Relaxed point defects in CdSiMgS4 (I-4)

Each is one defect in a periodic cell, named by the atoms that it adds and removes. Nearby atoms may have rearranged, and its site needn't be the most stable one. Unless it was free, the lattice is the bulk crystal's, which may come from another functional.

Li in place of one Mg atom (Cd8LiMg7S32Si8, charge +1), relaxed in r2SCAN+rVV10:
56
Lattice="-10.795 0 0 0 -10.795 0 -5.3975 -5.3975 10.6896" pbc="T T T"
Si -8.1 -8.122 0.048
Cd -10.771 -10.74 0.074
Si -8.106 -2.687 0.081
Si -2.681 -2.709 0.059
S -6.97 -6.841 1.327
S -9.181 -9.316 1.379
S -3.763 -3.984 1.368
S -9.157 -3.943 1.449
S -7.003 -1.447 1.422
S -1.616 -1.424 1.359
S -3.386 -9.016 1.511
S -2.065 -7.309 1.517
Mg -5.357 -2.722 2.745
Li -10.739 -8.149 2.765
Mg -5.432 -8.04 2.766
Mg -10.833 -2.682 2.755
S -9.531 -11.857 4.008
S -4.116 -11.843 3.999
S -12.043 -9.711 4.003
S -6.651 -9.714 4.006
S -9.602 -6.451 3.967
S -12.097 -4.327 4.016
S -6.663 -4.34 4.009
S -4.113 -6.472 4.055
Si -10.814 -10.775 5.337
Cd -8.173 -8.062 5.251
Si -10.798 -5.406 5.343
Cd -8.113 -2.705 5.321
Cd -13.493 -13.478 5.35
Si -5.383 -10.784 5.355
Cd -13.429 -8.12 5.368
Si -5.407 -5.406 5.368
S -11.837 -12.08 6.697
S -6.467 -12.064 6.674
S -9.74 -9.502 6.681
S -4.308 -9.538 6.717
S -6.471 -6.717 6.671
S -11.878 -6.632 6.74
S -9.73 -4.128 6.692
S -4.358 -4.104 6.695
Mg -8.106 -10.779 7.903
Mg -8.09 -5.425 7.902
Mg -13.446 -10.813 7.967
Mg -13.564 -5.391 7.975
S -6.787 -14.593 9.212
S -9.461 -12.399 9.192
S -12.245 -14.559 9.319
S -14.739 -12.436 9.334
S -9.275 -7.016 9.345
S -12.276 -9.162 9.391
S -6.892 -9.237 9.372
S -14.758 -7.004 9.422
Si -8.125 -13.488 10.338
Cd -11.104 -5.711 10.336
Cd -15.873 -10.528 10.421
Cd -10.793 -10.763 10.688

Li in place of one Mg atom (Cd8LiMg7S32Si8, charge +3), relaxed in r2SCAN+rVV10:
56
Lattice="-10.795 0 0 0 -10.795 0 -5.3975 -5.3975 10.6896" pbc="T T T"
Si -8.091 -8.116 0.024
Cd -5.39 -5.362 0.014
Si -2.689 -2.7 0.044
Cd -10.764 -10.761 0.058
Si -8.102 -2.701 0.082
S -6.987 -6.834 1.326
S -1.638 -1.401 1.349
S -9.14 -9.346 1.355
S -9.153 -3.975 1.437
S -3.733 -3.997 1.366
S -7.019 -1.444 1.425
S -3.349 -9.019 1.536
S -2.112 -7.271 1.53
Li -10.742 -8.123 2.58
Mg -5.45 -8.065 2.722
Mg -10.851 -2.705 2.674
Mg -5.343 -2.717 2.689
S -9.554 -11.856 3.974
S -4.091 -11.828 4.014
S -6.651 -9.723 4.025
S -12.023 -9.628 4.03
S -9.617 -6.524 4.029
S -12.101 -4.359 4.007
S -6.672 -4.331 4.006
S -4.136 -6.486 4.063
Cd -8.099 -13.457 5.299
Si -10.795 -10.779 5.337
Cd -8.119 -8.087 5.326
Cd -2.7 -2.702 5.345
Si -5.377 -10.781 5.376
Cd -13.47 -8.084 5.43
Si -10.825 -5.401 5.372
Si -5.42 -5.393 5.378
S -11.834 -12.085 6.664
S -6.461 -12.07 6.679
S -9.744 -9.512 6.686
S -4.299 -9.547 6.743
S -6.459 -6.699 6.698
S -9.71 -4.115 6.657
S -4.357 -4.096 6.689
S -11.872 -6.629 6.769
Mg -8.118 -10.805 7.949
Mg -13.425 -10.828 8.009
Mg -13.583 -5.386 8.019
Mg -8.093 -5.412 7.958
S -6.764 -14.573 9.225
S -9.483 -12.427 9.208
S -12.228 -14.55 9.301
S -14.748 -12.442 9.329
S -6.898 -9.21 9.343
S -9.301 -7.017 9.34
S -12.253 -9.161 9.394
S -14.763 -7.032 9.417
Si -8.125 -13.492 10.343
Cd -15.886 -10.513 10.383
Cd -11.11 -5.698 10.351

Li in place of one Mg atom (Cd8LiMg7S32Si8, charge +2, atomic moments summing to 0.7 μB), relaxed in r2SCAN+rVV10:
56
Lattice="-10.795 0 0 0 -10.795 0 -5.3975 -5.3975 10.6896" pbc="T T T"
Si -8.093 -8.125 0.034
Cd -5.39 -5.367 0.004
Cd -10.764 -10.75 0.059
Si -8.1 -2.695 0.079
Si -2.69 -2.703 0.053
S -6.983 -6.834 1.324
S -9.153 -9.342 1.365
S -9.158 -3.96 1.439
S -3.748 -3.993 1.37
S -7.013 -1.446 1.428
S -1.623 -1.413 1.351
S -3.374 -9.021 1.517
S -2.101 -7.282 1.52
Li -10.746 -8.137 2.616
Mg -5.441 -8.051 2.73
Mg -10.839 -2.692 2.707
Mg -5.35 -2.72 2.711
S -9.546 -11.848 3.984
S -4.093 -11.835 4.008
S -6.643 -9.726 4.003
S -12.018 -9.633 4.044
S -9.629 -6.529 4.028
S -4.135 -6.471 4.048
S -12.092 -4.347 4.006
S -6.677 -4.334 4.011
Cd -8.105 -13.466 5.309
Cd -8.118 -8.101 5.307
Cd -2.703 -2.707 5.348
Si -10.793 -10.786 5.351
Si -5.377 -10.779 5.365
Cd -13.481 -8.079 5.415
Si -10.824 -5.393 5.374
Si -5.417 -5.403 5.374
S -11.844 -12.085 6.676
S -6.461 -12.065 6.673
S -9.739 -9.509 6.692
S -4.306 -9.543 6.735
S -6.465 -6.707 6.689
S -9.712 -4.119 6.673
S -4.36 -4.105 6.693
S -11.877 -6.632 6.761
Mg -8.105 -10.795 7.934
Mg -8.086 -5.416 7.937
Mg -13.435 -10.819 7.993
Mg -13.574 -5.382 8.007
S -6.773 -14.577 9.215
S -9.472 -12.414 9.194
S -12.229 -14.551 9.306
S -14.741 -12.441 9.33
S -9.29 -7.013 9.341
S -12.259 -9.161 9.391
S -6.898 -9.218 9.359
S -14.759 -7.022 9.417
Si -8.126 -13.491 10.339
Cd -11.11 -5.703 10.346
Cd -15.879 -10.52 10.393
